Relaxed crystal structures

SrMn2F6 (P-31m), relaxed in r2SCAN+U:
{"group": "P-31m", "cell": {"a": 5.555, "c": 5.147}, "sites": [["Sr", "1a", 0, 0, 0], ["Mn", "2d", "1/3", "2/3", 0.5], ["F", "6k", 0.3552, 0, 0.2803]]}

Mn7F16 (C2/m), relaxed in r2SCAN+U:
{"group": "C2/m", "cell": {"a": 9.446, "b": 6.798, "c": 9.538, "beta": 94.81}, "sites": [["Mn", "2d", 0, 0.5, 0.5], ["Mn", "4i", 0.2379, 0, 0.2391], ["Mn", "4i", 0.1244, 0, 0.6303], ["Mn", "4i", 0.379, 0, 0.8695], ["F", "4i", 0.1817, 0, 0.8509], ["F", "4i", 0.099, 0, 0.4027], ["F", "4i", 0.3508, 0, 0.6465], ["F", "4i", 0.4148, 0, 0.102], ["F", "8j", 0.129, 0.3065, 0.6336], ["F", "8j", 0.3747, 0.2736, 0.8633]]}

Mn7F16 (P-1), relaxed in r2SCAN+U:
{"group": "P-1", "cell": {"a": 5.756, "b": 7.73, "c": 7.597, "alpha": 79.61, "beta": 72.58, "gamma": 72.66}, "sites": [["Mn", "1c", 0, 0.5, 0], ["Mn", "1b", 0, 0, 0.5], ["Mn", "1g", 0, 0.5, 0.5], ["Mn", "2i", 0.5192, 0.2397, 0.2421], ["Mn", "2i", 0.506, 0.7561, 0.2453], ["F", "2i", 0.1177, 0.2701, 0.9291], ["F", "2i", 0.6807, 0.4663, 0.1731], ["F", "2i", 0.1506, 0.7289, 0.4242], ["F", "2i", 0.6713, 0.9732, 0.6711], ["F", "2i", 0.1641, 0.4222, 0.2232], ["F", "2i", 0.6437, 0.6787, 0.4821], ["F", "2i", 0.1679, 0.9257, 0.6875], ["F", "2i", 0.6145, 0.1841, 0.9833]]}

Mn(BF4)F (C2/c), relaxed in r2SCAN+U:
{"group": "C2/c", "cell": {"a": 7.731, "b": 7.23, "c": 7.581, "beta": 119.98}, "sites": [["Mn", "4a", 0, 0, 0], ["B", "4e", 0, 0.402, 0.25], ["F", "4e", 0, 0.9201, 0.25], ["F", "8f", 0.0135, 0.2902, 0.4082], ["F", "8f", 0.1699, 0.5134, 0.3256]]}

Mn(BF4)F (Pnma), relaxed in r2SCAN+U:
{"group": "Pnma", "cell": {"a": 7.573, "b": 6.699, "c": 7.205}, "sites": [["Mn", "4c", 0.1174, 0.25, 0.2602], ["B", "4c", 0.8771, 0.25, 0.8462], ["F", "4c", 0.7218, 0.25, 0.953], ["F", "4c", 0.0255, 0.25, 0.9635], ["F", "8d", 0.8808, 0.0798, 0.7343], ["F", "4c", 0.3648, 0.25, 0.1712]]}

AgMnF6 (P-1), relaxed in r2SCAN+U:
{"group": "P-1", "cell": {"a": 4.91, "b": 5.148, "c": 5.297, "alpha": 65.87, "beta": 89.3, "gamma": 59.13}, "sites": [["Ag", "1a", 0, 0, 0], ["Mn", "1f", 0.5, 0, 0.5], ["F", "2i", 0.1196, 0.155, 0.2702], ["F", "2i", 0.2667, 0.1631, 0.7312], ["F", "2i", 0.4488, 0.4024, 0.2882]]}
